Relaxed structures: In0.6875Ga0.3125As/In0.375Al0.625As0.8125P0.1875 on In0.5Al0.5As(001)

Each layer is strained to the substrate's lattice, and an alloy is one quasirandom cell.

Bulk In0.375Al0.625As0.8125P0.1875, strained in its (001) plane (10 Al, 13 As, 6 In and 3 P atoms), relaxed in r2SCAN+rVV10:
32
Lattice="8.3099 0 0 0 8.3099 0 0 0 11.3529" pbc="T T T"
Al 8.303 4.135 0.646
Al 4.162 4.17 0.613
Al 4.155 8.291 0.629
In 0.001 0.021 0.669
As 2.09 4.07 1.986
As 6.22 4.068 1.986
As 2.203 0.08 2.102
As 6.108 0.079 2.101
Al 2.118 2.105 3.492
Al 6.192 2.109 3.485
In 2.153 6.2 3.538
In 6.159 6.192 3.527
As 8.304 2.07 4.802
As 4.161 2.187 4.918
As 8.304 6.244 4.978
P 4.162 6.135 5.091
In 4.191 0.001 6.44
Al 4.161 4.171 6.405
In 8.266 0.037 6.489
In 8.308 4.12 6.455
As 2.203 4.159 7.897
As 6.109 4.156 7.904
As 2.091 8.307 8.006
P 6.212 8.307 8.01
Al 6.19 2.059 9.229
Al 2.119 2.106 9.262
Al 2.151 6.204 9.312
Al 6.16 6.248 9.279
As 8.302 2.179 10.517
As 4.162 2.069 10.636
As 8.303 6.134 10.565
P 4.163 6.237 10.673

A superlattice of the two layers (15 Al, 44 As, 6 Ga, 27 In and 4 P atoms), relaxed in r2SCAN:
96
Lattice="8.3099 0 0 0 8.3099 0 0 0 35.1283" pbc="T T T"
Ga 4.151 0.004 0.679
In 0.007 0.064 0.748
In 0.006 4.088 0.689
In 4.15 4.149 0.702
As 2.206 0.028 2.195
As 6.107 0.039 2.174
As 6.236 4.118 2.233
As 2.076 4.131 2.253
In 6.198 6.238 3.724
In 2.131 2.074 3.828
In 6.179 2.073 3.824
In 2.117 6.238 3.772
As 8.308 2.068 5.326
As 8.29 6.248 5.263
As 4.182 6.133 5.38
As 4.157 2.183 5.471
Ga 4.173 4.191 6.888
In 8.283 4.183 6.864
In 4.176 8.282 6.865
In 8.281 8.287 6.863
As 2.176 4.256 8.315
As 6.126 4.158 8.403
As 2.073 8.213 8.375
As 6.228 0.001 8.463
In 2.107 2.085 9.793
Ga 6.188 2.077 9.8
Ga 2.114 6.232 9.781
Ga 6.2 6.234 9.788
As 0.002 6.208 11.083
As 8.205 2.1 11.184
As 4.157 6.322 11.198
As 4.246 1.979 11.299
In 4.176 4.181 12.705
In 8.285 4.188 12.729
Ga 4.179 8.275 12.717
In 8.291 8.277 12.685
As 2.17 8.286 14.149
As 2.09 4.168 14.241
As 6.144 8.264 14.198
As 6.217 4.188 14.293
In 2.113 2.053 15.743
In 6.199 2.053 15.761
In 2.118 6.245 15.805
In 6.196 6.246 15.865
As 0.007 2.138 17.277
As 4.149 2.06 17.375
As 0.018 6.159 17.369
As 4.139 6.24 17.483
Al 0.01 4.114 18.724
Al 4.147 4.108 18.748
In 0.008 0.027 18.817
Al 4.151 0.037 18.773
As 2.078 4.048 20.108
As 6.234 4.046 20.077
As 2.204 0.096 20.243
As 6.11 0.093 20.229
Al 2.109 2.107 21.629
Al 6.204 2.114 21.607
In 2.155 6.192 21.639
In 6.16 6.18 21.614
As 8.302 2.074 22.928
As 4.166 2.192 23.025
As 8.302 6.243 23.071
P 4.168 6.135 23.183
In 4.193 0.001 24.534
Al 4.165 4.177 24.498
In 8.267 0.032 24.589
In 8.307 4.13 24.558
As 2.208 4.162 25.979
As 6.107 4.16 25.99
As 2.093 8.307 26.101
P 6.213 8.307 26.105
Al 2.121 2.116 27.344
Al 6.192 2.066 27.309
Al 2.154 6.198 27.393
Al 6.161 6.245 27.358
As 8.302 2.202 28.59
As 8.303 6.115 28.633
As 4.166 2.079 28.709
P 4.166 6.232 28.743
In 0.003 0.019 30.041
Al 4.168 4.176 30.042
Al 4.157 8.289 30.028
Al 8.299 4.139 30.1
As 2.108 4.081 31.421
As 6.203 4.081 31.445
As 2.189 0.076 31.464
As 6.125 0.078 31.468
Al 2.125 2.075 32.869
Al 6.187 2.071 32.882
In 2.153 6.235 32.944
In 6.159 6.241 32.954
As 0.006 2.059 34.159
As 4.151 1.997 34.303
As 0.004 6.245 34.395
P 4.152 6.324 34.505
